Relaxed surfaces of Y2Si2O7 (C2/m)

Miller indices refer to the conventional cell with roughly a = 6.9 Å, b = 9.0 Å, c = 4.7 Å, beta = 101.7°. A slab's termination, or an adsorbate's site, needn't be the most stable one. Unless it was free, the lattice is the bulk crystal's, which may come from another functional.

A (110) slab with OH added as an adsorbate (1 H, 29 O, 8 Si and 8 Y atoms, net moment 1 μB), relaxed in r2SCAN with the first 22 atoms held:
46
Lattice="-4.0295 5.6181 0 -5.4358 -5.6181 0 0 0 24.8403" pbc="T T F"
O -7.205 1.873 6.362
O -2.472 1.873 6.362
O -5.741 -0.465 6.623
O -1.008 -0.465 6.623
Y -4.718 -2.346 6.93
Y -4.015 3.272 6.93
Si -6.376 0.852 7.304
Si -1.643 0.852 7.304
O -5.917 -3.804 8.005
O -5.213 1.814 8.005
O -7.325 0.355 8.578
O -2.592 0.355 8.578
O -3.967 -1.954 8.919
O -3.264 3.664 8.919
Si -7.817 -0.784 9.649
Si -3.084 -0.784 9.649
Y -5.345 -3.439 10.143
Y -4.642 2.179 10.143
O -6.565 -1.488 10.404
O -1.832 -1.488 10.404
O -8.738 0.076 10.688
O -4.005 0.076 10.688
O -6.157 1.482 11.688
O -1.415 1.499 11.683
O -4.316 -2.568 11.907
O -3.564 3.107 11.892
Y -5.487 -0.609 12.217
Y -0.794 -0.622 12.204
Si -7.114 2.346 12.683
Si -2.324 2.418 12.683
O -6.836 -2.062 13.422
O -2.24 -2.069 13.389
O -7.663 1.248 13.778
O -2.889 1.352 13.771
O -4.836 -0.259 14.385
O -4.22 5.178 14.353
Si -8.514 0.533 15.002
Si -3.797 0.864 15.064
Y -6.018 -1.75 15.446
Y -1.719 -1.732 15.454
O -5.375 -3.911 15.747
O -4.586 2.102 15.713
O -7.548 -0.321 15.954
O -2.778 0.088 16.043
O -3.877 -2.283 16.339
H -3.897 -2.934 17.053

A (110) slab with OH added as an adsorbate (1 H, 29 O, 8 Si and 8 Y atoms, net moment 1 μB), relaxed in r2SCAN with the first 22 atoms held:
46
Lattice="-4.0295 5.6181 0 -5.4358 -5.6181 0 0 0 24.8403" pbc="T T F"
O -7.205 1.873 6.362
O -2.472 1.873 6.362
O -5.741 -0.465 6.623
O -1.008 -0.465 6.623
Y -4.718 -2.346 6.93
Y -4.015 3.272 6.93
Si -6.376 0.852 7.304
Si -1.643 0.852 7.304
O -5.917 -3.804 8.005
O -5.213 1.814 8.005
O -7.325 0.355 8.578
O -2.592 0.355 8.578
O -3.967 -1.954 8.919
O -3.264 3.664 8.919
Si -7.817 -0.784 9.649
Si -3.084 -0.784 9.649
Y -5.345 -3.439 10.143
Y -4.642 2.179 10.143
O -6.565 -1.488 10.404
O -1.832 -1.488 10.404
O -8.738 0.076 10.688
O -4.005 0.076 10.688
O -1.458 1.542 11.588
O -6.125 1.483 11.763
O -3.618 3.105 11.902
O -4.261 -2.573 11.998
Y -0.844 -0.57 12.133
Y -5.49 -0.639 12.247
Si -2.376 2.379 12.649
Si -7.017 2.396 12.786
O -6.947 -2.09 13.428
O -2.083 -2.04 13.471
O -2.923 1.172 13.628
O -7.491 1.359 13.977
O -0.305 0.025 14.149
O -4.994 -0.234 14.439
Si -3.757 0.731 14.991
Si -8.647 0.843 15.02
Y -5.165 4.06 15.406
Y -6.347 -1.609 15.521
O -5.32 -3.512 15.74
O -4.277 2.099 15.678
O -2.831 -0.252 15.917
O -8.134 -0.378 15.975
H -3.946 -1.088 16.795
O -4.773 -1.499 17.208

A (110) slab (28 O, 8 Si and 8 Y atoms), relaxed in r2SCAN with the first 22 atoms held:
44
Lattice="-4.0295 5.6181 0 -5.4358 -5.6181 0 0 0 24.8403" pbc="T T F"
O -7.205 1.873 6.362
O -2.472 1.873 6.362
O -5.741 -0.465 6.623
O -1.008 -0.465 6.623
Y -4.718 -2.346 6.93
Y -4.015 3.272 6.93
Si -6.376 0.852 7.304
Si -1.643 0.852 7.304
O -5.917 -3.804 8.005
O -5.213 1.814 8.005
O -7.325 0.355 8.578
O -2.592 0.355 8.578
O -3.967 -1.954 8.919
O -3.264 3.664 8.919
Si -7.817 -0.784 9.649
Si -3.084 -0.784 9.649
Y -5.345 -3.439 10.143
Y -4.642 2.179 10.143
O -6.565 -1.488 10.404
O -1.832 -1.488 10.404
O -8.738 0.076 10.688
O -4.005 0.076 10.688
O -6.162 1.498 11.66
O -1.431 1.501 11.652
O -4.305 -2.555 11.936
O -3.604 3.065 11.932
Y -5.525 -0.606 12.199
Y -0.795 -0.603 12.197
Si -7.083 2.361 12.695
Si -2.354 2.36 12.69
O -6.907 -2.087 13.42
O -2.171 -2.084 13.422
O -7.578 1.234 13.776
O -2.849 1.224 13.762
O -4.958 -0.239 14.34
O -0.225 -0.232 14.331
Si -8.534 0.73 15.04
Si -3.796 0.726 15.037
Y -6.164 -1.693 15.413
Y -5.449 3.928 15.413
O -5.146 -3.577 15.724
O -4.43 2.043 15.717
O -7.708 -0.295 15.981
O -2.963 -0.293 15.977

A (110) slab (28 O, 8 Si and 8 Y atoms), relaxed in HSE06+D4 with the first 22 atoms held:
44
Lattice="-4.0295 5.6181 0 -5.4358 -5.6181 0 0 0 24.8403" pbc="T T F"
O -7.205 1.873 6.362
O -2.472 1.873 6.362
O -5.741 -0.465 6.623
O -1.008 -0.465 6.623
Y -4.718 -2.346 6.93
Y -4.015 3.272 6.93
Si -6.376 0.852 7.304
Si -1.643 0.852 7.304
O -5.917 -3.804 8.005
O -5.213 1.814 8.005
O -7.325 0.355 8.578
O -2.592 0.355 8.578
O -3.967 -1.954 8.919
O -3.264 3.664 8.919
Si -7.817 -0.784 9.649
Si -3.084 -0.784 9.649
Y -5.345 -3.439 10.143
Y -4.642 2.179 10.143
O -6.565 -1.488 10.404
O -1.832 -1.488 10.404
O -8.738 0.076 10.688
O -4.005 0.076 10.688
O -6.16 1.496 11.631
O -1.428 1.496 11.631
O -4.303 -2.552 11.909
O -3.6 3.066 11.909
Y -5.521 -0.604 12.169
Y -0.788 -0.604 12.169
Si -7.081 2.362 12.659
Si -2.349 2.362 12.659
O -6.901 -2.086 13.383
O -2.168 -2.086 13.383
O -7.582 1.235 13.73
O -2.85 1.235 13.73
O -4.952 -0.244 14.296
O -4.249 5.374 14.296
Si -8.529 0.727 14.994
Si -3.796 0.727 14.994
Y -6.156 -1.695 15.358
Y -5.452 3.923 15.358
O -5.15 -3.58 15.666
O -4.446 2.038 15.666
O -7.691 -0.298 15.922
O -2.959 -0.298 15.922

A (110) slab with OH added as an adsorbate (1 H, 29 O, 8 Si and 8 Y atoms, net moment 1 μB), relaxed in HSE06+D4 with the first 22 atoms held:
46
Lattice="-4.0295 5.6181 0 -5.4358 -5.6181 0 0 0 24.8403" pbc="T T F"
O -7.205 1.873 6.362
O -2.472 1.873 6.362
O -5.741 -0.465 6.623
O -1.008 -0.465 6.623
Y -4.718 -2.346 6.93
Y -4.015 3.272 6.93
Si -6.376 0.852 7.304
Si -1.643 0.852 7.304
O -5.917 -3.804 8.005
O -5.213 1.814 8.005
O -7.325 0.355 8.578
O -2.592 0.355 8.578
O -3.967 -1.954 8.919
O -3.264 3.664 8.919
Si -7.817 -0.784 9.649
Si -3.084 -0.784 9.649
Y -5.345 -3.439 10.143
Y -4.642 2.179 10.143
O -6.565 -1.488 10.404
O -1.832 -1.488 10.404
O -8.738 0.076 10.688
O -4.005 0.076 10.688
O -6.157 1.481 11.659
O -1.41 1.499 11.666
O -4.318 -2.563 11.884
O -3.56 3.115 11.865
Y -5.488 -0.605 12.189
Y -0.794 -0.622 12.181
Si -7.112 2.349 12.647
Si -2.324 2.421 12.656
O -6.835 -2.062 13.397
O -2.245 -2.073 13.359
O -7.672 1.241 13.726
O -2.908 1.365 13.733
O -4.853 -0.247 14.339
O -4.233 5.181 14.322
Si -8.513 0.524 14.942
Si -3.801 0.87 15.031
Y -6.019 -1.717 15.394
Y -1.747 -1.732 15.417
O -5.384 -3.901 15.68
O -4.6 2.107 15.67
O -7.549 -0.307 15.908
O -2.804 0.065 15.986
O -3.918 -2.422 16.286
H -3.931 -3.051 17.015
